Relaxed crystal structures

Fe2O3 (Cmc21), relaxed in PBE+U:
{"group": "Cmc2_1", "cell": {"a": 10.191, "b": 6.022, "c": 5.363}, "sites": [["Fe", "8b", 0.1719, 0.1542, 0.29], ["O", "8b", 0.2245, 0.1229, 0.6347], ["O", "4a", 0, 0.2001, 0.2454]]}
